Relaxed structures: Pn-3m SiC2N4(111) on P-3m1 BaMg2Bi2(0001)

1 cell of SiC2N4(111) on 4 of BaMg2Bi2(0001), with [01-1] along [11-20]; the film is strained by +3.5% and +3.5% in the plane and −5.3% along its normal. The learned potential PET-MAD placed the film on the substrate, for up to three pairs of terminations. DFT then relaxed up to 6 Å on each side of the interface, with the rest of the substrate held and the rest of the film rigid, and the same atoms of each slab alone.

The interface (12 Ba, 24 Bi, 20 C, 24 Mg, 40 N and 10 Si atoms), relaxed in r2SCAN+rVV10:
130
Lattice="9.721 0 0 -4.8605 8.4186 0 0 0 53.76" pbc="T T F"
Mg 2.427 1.406 6.65
Mg 7.288 1.406 6.65
Mg -0.003 5.615 6.65
Mg 4.857 5.615 6.65
Bi -0.001 2.807 7.202
Bi 4.86 2.807 7.202
Bi -2.431 7.017 7.202
Bi 2.43 7.017 7.202
Ba 0.003 0.004 9.503
Ba 4.863 0.004 9.503
Ba -2.428 4.213 9.503
Ba 2.433 4.213 9.503
Bi 2.43 1.403 11.706
Bi 7.291 1.403 11.706
Bi 0 5.612 11.706
Bi 4.861 5.612 11.706
Mg 0 2.806 12.637
Mg 4.86 2.806 12.637
Mg -2.43 7.016 12.637
Mg 2.43 7.016 12.637
Mg 2.43 1.403 14.652
Mg 7.291 1.403 14.652
Mg 0 5.612 14.652
Mg 4.861 5.612 14.652
Bi 0 2.806 15.584
Bi 4.86 2.806 15.584
Bi -2.43 7.016 15.584
Bi 2.43 7.016 15.584
Ba 0 0 17.769
Ba 4.861 0 17.769
Ba -2.43 4.209 17.769
Ba 2.43 4.209 17.769
Bi 2.43 1.403 19.954
Bi 7.291 1.403 19.954
Bi 0 5.612 19.954
Bi 4.861 5.612 19.954
Mg 0 2.806 20.886
Mg 4.86 2.806 20.886
Mg -2.43 7.016 20.886
Mg 2.43 7.016 20.886
Mg 2.43 1.403 22.9
Mg 7.291 1.403 22.9
Mg 0 5.612 22.9
Mg 4.861 5.612 22.9
Bi 0 2.806 23.832
Bi 4.86 2.806 23.832
Bi -2.43 7.016 23.832
Bi 2.43 7.016 23.832
Ba -2.437 4.249 26.037
Ba 2.43 4.215 25.983
Ba -4.833 8.408 26.009
Ba -0.035 8.41 26.034
Bi 2.448 1.424 28.12
Bi 4.858 5.6 28.126
Bi -0.107 5.683 28.302
Bi 7.314 1.401 28.562
Mg 0.189 2.919 28.895
Mg 2.434 6.81 28.9
Mg -2.6 7.123 29.088
Mg 4.665 2.926 29.318
Si 7.853 1.129 31.127
N -3.119 7.455 31.21
N 4.367 3.115 31.252
N 9.359 0.259 31.41
C -4.189 8.078 31.36
N 6.614 0.19 31.848
N 8.059 2.68 31.829
C 3.524 3.633 31.921
C -1.767 3.891 31.887
N -0.413 7.523 31.921
C 0.655 8.086 31.884
N -1.821 5.096 31.95
Si -1.896 6.766 32.26
N 2.628 4.186 32.593
N -2.384 7.077 33.821
Si 2.54 4.226 34.274
N 1.045 3.557 34.802
N 2.637 5.854 34.822
N 3.851 3.31 34.91
C 0.1 2.825 35.006
C 4.958 2.831 35.028
C -2.326 7.046 35.027
C 2.525 7.044 35.016
N -0.798 2.049 35.263
N 6.075 2.434 35.275
N 2.307 8.211 35.267
Si 7.39 1.429 35.774
N -2.335 7.048 36.23
N 7.399 1.436 37.454
Si -2.332 7.043 37.906
N 2.749 0.266 38.392
N -1.021 6.024 38.39
N 5.859 6.415 38.4
C 2.525 1.432 38.645
C 4.961 5.631 38.635
C 7.395 1.433 38.656
C 0.097 5.637 38.657
N 2.307 2.598 38.895
N 4.063 4.855 38.892
N 1.215 5.24 38.904
Si 2.529 4.235 39.403
N 7.386 1.435 39.858
N 2.539 4.242 41.083
Si 7.389 1.431 41.535
N 8.7 0.412 42.019
N 5.859 0.803 42.028
N 7.61 3.073 42.021
C 0.097 0.025 42.285
C 4.961 0.019 42.263
C -2.336 4.238 42.273
C 2.534 4.239 42.285
N -2.49 5.424 42.445
N -0.855 7.715 42.417
N -3.662 7.985 42.473
Si -2.325 7.041 43.052
N 2.529 4.24 43.488
N -2.253 7.053 44.683
Si 2.5 4.22 45.125
Si 7.353 1.408 45.534
N -0.855 1.99 45.63
C 0.123 2.732 45.622
N 6.095 2.431 45.663
C 4.962 2.901 45.657
N 1.099 3.407 45.677
N 3.888 3.409 45.713
N 2.483 5.828 45.715
C 2.387 7.011 45.661
N 2.238 8.228 45.672
C -2.356 7.027 45.932
N -2.422 7.009 47.118

The strained slab of Pn-3m SiC2N4(111) alone (20 C, 40 N and 10 Si atoms), relaxed in r2SCAN+rVV10:
70
Lattice="9.721 0 0 -4.8605 8.4186 0 0 0 28.8" pbc="T T F"
N 4.595 3.266 6.533
C 0.095 0.047 6.721
C 4.933 0.072 6.74
N 8.747 0.621 6.727
N -2.348 5.489 6.703
N -3.725 7.885 6.661
N -0.97 7.915 6.675
N 6.037 0.581 6.762
Si 7.372 1.492 6.814
N 7.593 3.094 6.783
C -2.303 4.3 6.762
C 3.656 3.727 7.087
Si -2.345 7.099 7.259
N 2.628 4.226 7.671
N -2.343 7.12 8.905
Si 2.525 4.292 9.325
N 1.018 3.631 9.891
N 2.609 5.929 9.916
N 3.826 3.386 10.033
C 0.076 2.9 10.09
C 4.933 2.905 10.112
C -2.351 7.12 10.111
C 2.5 7.119 10.1
N -0.822 2.124 10.347
N 6.051 2.508 10.359
N 2.282 8.285 10.351
Si 7.365 1.503 10.858
N -2.36 7.122 11.314
N 7.375 1.511 12.538
Si -2.356 7.118 12.99
N 2.725 0.341 13.476
N -1.046 6.099 13.474
N 5.835 6.49 13.484
C 2.5 1.506 13.729
C 7.37 1.508 13.74
C 0.073 5.712 13.741
C 4.936 5.706 13.719
N 2.282 2.672 13.979
N 4.038 4.93 13.976
N 1.19 5.314 13.988
Si 2.505 4.309 14.487
N 7.361 1.51 14.942
N 2.514 4.317 16.167
Si 7.365 1.505 16.619
N 8.675 0.486 17.103
N 5.835 0.877 17.112
N 7.585 3.147 17.105
C 4.936 0.093 17.347
C 0.073 0.099 17.369
C -2.36 4.312 17.357
C 2.51 4.314 17.369
N -2.514 5.498 17.529
N -0.879 7.79 17.501
N -3.686 8.06 17.557
Si -2.35 7.116 18.136
N 2.504 4.315 18.572
N -2.277 7.128 19.767
Si 2.476 4.294 20.209
Si 7.329 1.483 20.618
N -0.879 2.064 20.714
N 6.07 2.506 20.747
C 0.098 2.806 20.706
C 4.937 2.975 20.741
C 2.363 7.085 20.745
N 1.074 3.481 20.761
N 3.864 3.483 20.798
N 2.459 5.902 20.799
N 2.213 8.302 20.756
C -2.38 7.101 21.016
N -2.446 7.083 22.202
